Relaxed point defects in LiNbO2 (P63/mmc)

Each is one defect in a periodic cell, named by the atoms that it adds and removes. Nearby atoms may have rearranged, and its site needn't be the most stable one. Unless it was free, the lattice is the bulk crystal's, which may come from another functional.

N in place of one O atom (Li46NNb46O91, charge -1), relaxed in r2SCAN:
184
Lattice="10.161 7.5426 0 -1.4516 7.5426 10.4355 7.2579 -2.5142 10.4355" pbc="T T T"
O 2.921 1.68 1.27
O 4.356 4.193 1.271
O 8.7 6.686 1.269
Nb 1.433 0.848 2.61
Nb 2.9 3.353 2.616
Nb 5.803 3.351 2.617
Nb 7.255 5.867 2.618
Nb 10.157 5.866 2.616
Nb 8.723 8.39 2.61
O 2.911 1.683 3.963
O 5.808 1.676 3.963
O 1.46 4.196 3.964
O 4.356 4.192 3.963
O 7.256 4.187 3.963
O 5.801 6.703 3.964
O 8.708 6.692 3.964
O 11.609 6.692 3.963
O 10.159 9.219 3.983
Li 2.895 0.003 5.21
Li 1.45 2.516 5.214
Li 4.35 2.515 5.217
Li 7.254 2.514 5.219
Li 2.9 5.027 5.217
Li 5.804 5.029 5.219
Li 8.707 5.03 5.217
Li 11.609 5.03 5.217
Li 4.353 7.543 5.219
Li 7.26 7.546 5.21
Li 10.158 7.541 5.213
Li 8.705 10.058 5.214
O 4.351 0.838 6.489
O 7.255 0.838 6.487
O 2.9 3.353 6.493
O 5.803 3.353 6.49
O 8.706 3.352 6.488
O 1.449 5.867 6.49
O 4.351 5.867 6.491
O 7.254 5.867 6.491
O 10.158 5.867 6.492
O 13.061 5.866 6.49
O 5.803 8.381 6.491
O 8.705 8.381 6.494
O 11.609 8.381 6.492
O 10.158 10.895 6.493
Nb 2.9 1.676 7.834
Nb 5.803 1.674 7.833
Nb 8.707 1.674 7.832
Nb 1.448 4.191 7.834
Nb 4.351 4.19 7.834
Nb 7.255 4.191 7.833
Nb 10.159 4.191 7.833
Nb 13.061 4.19 7.833
Nb 2.9 6.704 7.834
Nb 5.803 6.706 7.834
Nb 8.706 6.707 7.834
Nb 11.611 6.707 7.833
Nb 14.514 6.705 7.833
Nb 4.352 9.219 7.834
Nb 7.256 9.219 7.834
Nb 10.158 9.219 7.834
Nb 8.706 11.732 7.834
O 4.352 0.838 9.174
O 7.256 0.843 9.163
O 10.157 0.838 9.174
O 2.901 3.352 9.176
O 5.804 3.352 9.175
O 8.706 3.353 9.174
O 11.609 3.353 9.176
O 1.448 5.867 9.176
O 4.352 5.867 9.177
O 7.255 5.867 9.178
O 10.157 5.867 9.177
O 13.061 5.866 9.176
O 15.959 5.863 9.164
O 2.899 8.38 9.175
O 5.803 8.381 9.178
O 8.707 8.382 9.18
O 11.61 8.381 9.178
O 7.254 10.894 9.178
O 10.158 10.895 9.178
O 8.706 13.409 9.175
Li 4.354 2.51 10.45
Li 10.156 2.511 10.45
Li 13.061 2.515 10.45
Li 2.898 5.029 10.45
Li 5.803 5.026 10.449
Li 8.707 5.025 10.449
Li 11.612 5.028 10.45
Li 4.346 7.543 10.449
Li 7.253 7.542 10.448
Li 10.16 7.542 10.449
Li 2.893 10.055 10.45
Li 5.801 10.058 10.449
Li 8.706 10.058 10.449
Li 11.61 10.058 10.449
Li 7.251 -2.465 10.491
Li 5.835 -0.02 10.494
Li 8.66 -0.008 10.492
Li 7.252 2.506 10.462
Li 14.523 5.032 10.461
Li 1.42 7.543 10.462
Li 13.067 7.542 10.45
Li 7.256 12.576 10.45
Li 10.155 12.575 10.45
O 5.791 1.692 11.705
O 8.719 1.692 11.704
O 4.35 4.193 11.706
O 7.255 4.194 11.708
O 10.16 4.194 11.707
O 13.059 4.189 11.708
O 0.005 6.686 11.705
O 2.903 6.703 11.708
O 5.804 6.705 11.707
O 8.706 6.705 11.707
O 11.606 6.705 11.707
O 14.494 6.708 11.705
O 4.356 9.218 11.706
O 7.255 9.217 11.707
O 10.157 9.217 11.707
O 13.056 9.22 11.707
O 5.803 11.729 11.707
O 8.706 11.727 11.707
O 11.611 11.729 11.707
N 7.255 -0.837 11.761
Nb 7.255 0.82 13.046
Nb 5.804 3.352 13.054
Nb 8.706 3.352 13.053
Nb 11.609 3.352 13.053
Nb 1.449 5.867 13.054
Nb 4.352 5.865 13.052
Nb 7.254 5.866 13.052
Nb 10.158 5.866 13.052
Nb 13.062 5.866 13.054
Nb 2.899 8.381 13.053
Nb 5.802 8.381 13.052
Nb 8.706 8.38 13.052
Nb 11.61 8.38 13.052
Nb 14.513 8.381 13.052
Nb 7.254 10.895 13.052
Nb 10.158 10.895 13.052
Nb 13.062 10.894 13.052
O 5.793 1.681 14.4
O 4.35 4.192 14.399
O 7.256 4.195 14.398
O 10.16 4.194 14.399
O 2.904 6.703 14.398
O 5.805 6.705 14.397
O 8.706 6.706 14.397
O 11.607 6.706 14.399
O 14.503 6.712 14.399
O 7.256 9.217 14.396
O 10.157 9.218 14.397
O 13.057 9.22 14.399
O 8.707 11.728 14.398
O 11.61 11.729 14.399
Li 7.255 2.508 15.647
Li 5.803 5.027 15.655
Li 8.707 5.027 15.655
Li 4.351 7.543 15.654
Li 7.254 7.542 15.655
Li 10.159 7.543 15.655
Li 13.063 7.542 15.653
Li 8.707 10.057 15.655
Li 11.61 10.057 15.655
Li 14.513 10.055 15.653
Li 13.061 12.571 15.654
O 5.803 3.351 16.925
O 4.352 5.866 16.923
O 7.255 5.866 16.923
O 10.158 5.867 16.925
O 8.708 8.381 16.922
O 11.61 8.381 16.926
O 14.511 8.38 16.928
O 10.159 10.895 16.925
O 13.061 10.895 16.926
Nb 7.253 4.189 18.268
Nb 5.803 6.704 18.269
Nb 8.705 6.705 18.269
Nb 10.159 9.219 18.269
Nb 13.062 9.219 18.269
Nb 14.514 11.732 18.269
O 7.259 5.862 19.599
O 11.608 8.38 19.611
O 13.06 10.895 19.611
